Relaxed structures: OsTlBr6

A uniaxial stress strained OsTlBr6 along [11-20]. Positive strain is tensile. Indices refer to the conventional cell of the ordered crystal (R-3m). The atoms and the rest of the lattice relaxed, so that the only stress is the imposed one.

OsTlBr6 (R-3m), spin-polarized, relaxed in r2SCAN (VASP):
{"group": "R-3m", "cell": {"a": 10.231, "c": 8.52}, "sites": [["Br", "18h", 0.1068, 0.5534, 0.3348], ["Os", "3b", 0, 0, 0.5], ["Tl", "3a", 0, 0, 0]]}

OsTlBr6 (R-3m), -1.5% uniaxial strain along [11-20], spin-polarized, relaxed in r2SCAN (VASP):
{"group": "C2/m", "cell": {"a": 8.216, "b": 10.081, "c": 6.631, "beta": 110.79}, "sites": [["Br", "4i", 0.2175, 0, 0.5518], ["Br", "8j", 0.1096, 0.3278, 0.78], ["Os", "2d", 0, 0.5, 0.5], ["Tl", "2a", 0, 0, 0]]}

OsTlBr6 (R-3m), -1.5% uniaxial strain along [11-20], spin-polarized, relaxed in PBEsol (VASP):
{"group": "C2/m", "cell": {"a": 8.019, "b": 9.77, "c": 6.458, "beta": 110.28}, "sites": [["Br", "4i", 0.2128, 0, 0.5539], ["Br", "8j", 0.1113, 0.3236, 0.7843], ["Os", "2d", 0, 0.5, 0.5], ["Tl", "2a", 0, 0, 0]]}

OsTlBr6 (R-3m), -0.75% uniaxial strain along [11-20], spin-polarized, relaxed in r2SCAN (VASP):
{"group": "C2/m", "cell": {"a": 8.201, "b": 10.158, "c": 6.591, "beta": 110.57}, "sites": [["Br", "4i", 0.218, 0, 0.5554], ["Br", "8j", 0.1106, 0.329, 0.7807], ["Os", "2d", 0, 0.5, 0.5], ["Tl", "2a", 0, 0, 0]]}

OsTlBr6 (R-3m), -0.75% uniaxial strain along [11-20], spin-polarized, relaxed in PBEsol (VASP):
{"group": "C2/m", "cell": {"a": 8.007, "b": 9.844, "c": 6.41, "beta": 109.98}, "sites": [["Br", "4i", 0.2133, 0, 0.5578], ["Br", "8j", 0.1119, 0.3249, 0.7853], ["Os", "2d", 0, 0.5, 0.5], ["Tl", "2a", 0, 0, 0]]}

OsTlBr6 (R-3m), +0.75% uniaxial strain along [11-20], spin-polarized, relaxed in r2SCAN (VASP):
{"group": "C2/m", "cell": {"a": 8.185, "b": 10.312, "c": 6.524, "beta": 110.32}, "sites": [["Br", "4i", 0.2191, 0, 0.5614], ["Br", "8j", 0.1126, 0.3313, 0.782], ["Os", "2d", 0, 0.5, 0.5], ["Tl", "2a", 0, 0, 0]]}

OsTlBr6 (R-3m), +0.75% uniaxial strain along [11-20], spin-polarized, relaxed in PBEsol (VASP):
{"group": "C2/m", "cell": {"a": 7.989, "b": 9.993, "c": 6.342, "beta": 109.67}, "sites": [["Br", "4i", 0.2141, 0, 0.5638], ["Br", "8j", 0.1135, 0.3275, 0.787], ["Os", "2d", 0, 0.5, 0.5], ["Tl", "2a", 0, 0, 0]]}

OsTlBr6 (R-3m), +1.5% uniaxial strain along [11-20], spin-polarized, relaxed in r2SCAN (VASP):
{"group": "C2/m", "cell": {"a": 8.175, "b": 10.389, "c": 6.497, "beta": 110.27}, "sites": [["Br", "4i", 0.2195, 0, 0.5638], ["Br", "8j", 0.1135, 0.3325, 0.7826], ["Os", "2d", 0, 0.5, 0.5], ["Tl", "2a", 0, 0, 0]]}

OsTlBr6 (R-3m), +1.5% uniaxial strain along [11-20], spin-polarized, relaxed in PBEsol (VASP):
{"group": "C2/m", "cell": {"a": 7.979, "b": 10.067, "c": 6.301, "beta": 109.48}, "sites": [["Br", "4i", 0.2146, 0, 0.5671], ["Br", "8j", 0.1143, 0.3287, 0.788], ["Os", "2d", 0, 0.5, 0.5], ["Tl", "2a", 0, 0, 0]]}

OsTlBr6 (R-3m), +1.5% uniaxial strain along [11-20], other dimensions held, spin-polarized, relaxed in r2SCAN (VASP):
{"group": "C2/m", "cell": {"a": 8.196, "b": 10.389, "c": 6.556, "beta": 110.47}, "sites": [["Br", "4i", 0.2194, 0, 0.5609], ["Br", "8j", 0.1131, 0.3325, 0.7811], ["Os", "2d", 0, 0.5, 0.5], ["Tl", "2a", 0, 0, 0]]}

OsTlBr6 (R-3m), +1.5% uniaxial strain along [11-20], other dimensions held, spin-polarized, relaxed in PBEsol (VASP):
{"group": "C2/m", "cell": {"a": 7.997, "b": 10.067, "c": 6.371, "beta": 109.75}, "sites": [["Br", "4i", 0.2146, 0, 0.564], ["Br", "8j", 0.1143, 0.3287, 0.7861], ["Os", "2d", 0, 0.5, 0.5], ["Tl", "2a", 0, 0, 0]]}
